Relaxed structures from a DFT study of Al on Zn's site next to a vacancy of Zn in InGaZnO4 (P2/m); Ga and Zn ordered in rows

They can include metastable forms, forms that only their symmetry keeps from distorting, and reference structures, such as a clean host or a free molecule. Many lattices were held, and may come from another functional. Learned potentials proposed many of the starting structures, and made any amorphous part.

A supercell with the defect (1 Al, 24 Ga, 24 In, 96 O and 22 Zn atoms, net moment 1 μB), relaxed in HSE06:
167
Lattice="-6.6269 -7.6318 8.5523 -6.6422 7.5823 -8.6074 -3.3892 -9.5682 -8.6349" pbc="T T T"
Al -10.007 -1.971 -17.192
O -9.822 -1.862 -15.227
Ga -8.406 -2.907 -14.648
O -13.355 -5.794 -12.846
O -6.735 -5.747 -12.811
O -8.387 -2.907 -12.768
O -10.006 -0.091 -12.766
O -9.977 -5.771 -12.69
O -11.652 -2.882 -12.631
O -8.315 2.805 -12.649
In -11.685 -4.8 -11.767
In -8.37 -4.831 -11.636
In -10.051 -1.989 -11.616
In -6.703 -1.953 -11.645
In -8.337 0.889 -11.64
O -11.7 -6.729 -10.722
O -6.721 -3.873 -10.66
O -8.376 -1.029 -10.65
O -8.34 -6.754 -10.544
O -9.999 -3.903 -10.523
Zn -11.681 -6.735 -8.744
Zn -5.037 -6.723 -8.686
Zn -6.686 -3.87 -8.672
Zn -8.345 -1.006 -8.662
Ga -8.362 -6.759 -8.606
Ga -10.022 -3.893 -8.594
Ga -5.028 -0.999 -8.59
Ga -6.673 1.861 -8.587
Ga -8.304 4.738 -8.484
O -6.738 -7.756 -8.363
O -13.394 -7.732 -8.433
O -8.398 -4.874 -8.396
O -10.062 -2.005 -8.4
O -6.683 3.732 -8.447
O -9.976 -7.661 -8.317
O -11.628 -4.813 -8.288
O -4.979 -4.796 -8.289
O -6.625 -1.928 -8.288
O -8.277 0.936 -8.292
O -13.434 -9.674 -6.553
O -15.088 -6.79 -6.543
O -8.385 -6.77 -6.462
O -8.348 4.629 -6.53
O -9.976 -9.577 -6.392
O -6.806 -9.602 -6.396
O -4.921 -6.694 -6.376
O -10.04 -3.899 -6.449
O -3.4 -3.866 -6.436
O -11.693 -1.035 -6.449
O -5.045 -1.015 -6.425
O -6.694 1.862 -6.442
O -4.93 4.82 -6.366
O -11.616 -6.718 -6.349
O -13.265 -3.846 -6.342
O -6.602 -3.829 -6.334
O -8.259 -0.959 -6.341
O -9.923 1.887 -6.331
Ga -9.999 -7.683 -6.168
Ga -11.649 -4.827 -6.164
Ga -8.403 -10.584 -6.108
Zn -11.71 -10.547 -6.103
Zn -13.351 -7.711 -6.135
Zn -6.655 -7.637 -6.052
Zn -8.329 -4.819 -6.077
Ga -4.986 -4.797 -6.122
Zn -9.981 -1.952 -6.057
Ga -6.648 -1.939 -6.143
Ga -8.293 0.935 -6.145
Zn -4.998 0.935 -6.063
Ga -3.362 -7.695 -6.035
Zn -3.339 -1.932 -6.028
Zn -6.67 3.83 -6.037
O -8.377 -10.541 -4.206
O -9.997 -7.693 -4.228
O -11.655 -4.826 -4.223
O -5.002 -4.807 -4.183
O -13.28 -1.949 -4.183
O -6.661 -1.946 -4.201
O -8.291 0.916 -4.198
O -10.003 -13.391 -4.086
O -11.663 -10.514 -4.116
O -13.317 -7.69 -4.14
O -6.645 -7.636 -4.084
O -8.297 -4.802 -4.093
O -9.952 -1.928 -4.076
O -4.974 0.944 -4.07
O -3.303 -1.926 -4.044
O -11.628 0.901 -4.043
In -11.679 -12.437 -3.122
In -8.355 -12.438 -3.082
In -10.009 -9.58 -3.082
In -6.663 -9.577 -3.087
In -11.656 -6.731 -3.134
In -8.33 -6.719 -3.089
In -13.302 -3.874 -3.068
In -9.976 -3.862 -3.113
In -6.66 -3.847 -3.073
In -8.3 -0.989 -3.076
In -4.994 -0.982 -3.105
In -9.947 1.875 -3.102
In -6.638 1.882 -3.055
In -3.322 1.901 -3.109
In -5.02 -6.696 -3.029
In -3.332 -3.826 -3.009
In -11.615 -0.999 -3.016
In -1.647 -0.977 -3.015
O -11.736 -14.353 -2.121
O -6.731 -11.5 -2.076
O -8.347 -8.636 -2.097
O -10.008 -5.785 -2.108
O -11.632 -2.942 -2.101
O -5.033 -2.871 -2.057
O -6.642 -0.049 -2.051
O -8.327 -14.331 -1.989
O -10.023 -11.482 -1.979
O -11.66 -8.621 -1.984
O -13.291 -5.801 -1.988
O -3.37 -5.755 -2.05
O -8.313 -2.9 -1.965
O -9.919 -0.017 -1.968
O -3.321 -0.008 -1.984
O -5.031 -8.568 -1.906
O -6.675 -5.743 -1.946
O -1.673 -2.859 -1.892
Zn -6.691 -11.475 -0.105
Zn -8.322 -8.614 -0.107
Zn -9.975 -5.76 -0.127
Zn -3.348 -5.719 -0.055
Zn -11.625 -2.901 -0.109
Zn -4.993 -2.864 -0.067
Zn -6.615 -0.032 -0.067
Ga -3.229 -0.025 -0.11
O -9.966 -15.375 0.017
Ga -8.376 -14.36 -0.047
Ga -10.014 -11.488 -0.036
Ga -5.034 -8.601 0.025
Ga -6.675 -5.749 0.002
Ga -8.32 -2.902 -0.026
O -11.663 -0.912 0.037
Ga -9.985 -0.048 -0.028
O -1.575 -0.885 0.104
O -8.415 -12.477 0.157
O -10.045 -9.604 0.155
O -11.685 -6.751 0.173
O -5.066 -6.714 0.208
O -6.711 -3.862 0.186
O -8.362 -1.021 0.176
O -6.631 -9.54 0.309
O -8.278 -6.677 0.292
O -9.918 -3.824 0.291
O -3.307 -3.778 0.257
O -4.818 -0.882 0.369
O -6.696 -5.768 2.152
O -8.341 -2.911 2.154
O -8.255 -8.568 2.265
O -9.894 -5.706 2.28
O -4.941 -2.859 2.252
Ga -9.952 -3.817 2.43
Zn -8.333 -12.432 2.523
Ga -6.646 -9.545 2.472
Ga -8.288 -6.689 2.466
Ga -3.283 -3.793 2.457
Zn -4.991 -6.681 2.572
Zn -6.651 -3.846 2.566
O -8.266 -6.704 4.417
In -6.631 -5.733 5.601
O -6.652 -7.646 6.665
